Computed properties of K5Cd2As3 (I4/mmm)

K5Cd2As3 was built from Cs5Cd2As3 (I4/mmm; itself a randomly generated crystal) by replacing Cs by K.

Method
We optimised the atoms and lattice with plane-wave r2SCAN in VASP, keeping the symmetry. We then ran the hybrid HSE06 (VASP) on the result. For comparison we relaxed it with PBEsol (VASP) and the machine-learned potential PET-OMat-S.

Computing times, on virtual CPUs of a shared AMD EPYC server
Method | k-points | One run
r2SCAN (VASP) | 5×5×5 | 6.6 min on 1 CPU
PBEsol (VASP) | 5×5×5 | 3.8 min on 1 CPU
MS2 (VASP) | 5×5×5 | 11 min on 1 CPU
HSE06 (VASP) | 3×3×3 | 6 min on 8 CPUs
PET-OMat-S | n/a | under 1 s on 1 CPU
One run is the wall time to compute the 10-atom cell from scratch, at fixed geometry with those k-points, plus any analysis of its bands, orbitals and charges, which differs between methods.

Structure
The crystal is tetragonal (I4/mmm). Its primitive cell in POSCAR format:
K5Cd2As3
1.0
0 -5.0156 0
-5.0156 0 0
2.5078 -2.5078 -11.9663
As Cd K
3 2 5
Direct
0 0 0
0.3084 0.6916 0.3833
0.6916 0.3084 0.6167
0.25 0.25 0.5
0.75 0.75 0.5
0.5 0.5 0
0.8991 0.6009 0.2019
0.3991 0.1009 0.2019
0.6009 0.8991 0.7981
0.1009 0.3991 0.7981

Stability
At 0 K, PET-OMat-S finds a vibration that is very soft or unstable.

Properties
Band gap (eV): r2SCAN gives 0.00, HSE06 gives 0.19, PBEsol gives 0.00
Formation energy (eV/atom): r2SCAN gives −0.376, PBEsol gives −0.232, PET-OMat-S gives −0.250
Volume per atom (Å³): r2SCAN gives 30.10, PBEsol gives 29.53, PET-OMat-S gives 31.49
Bulk modulus (GPa): PET-OMat-S gives 21

It has no band gap in r2SCAN.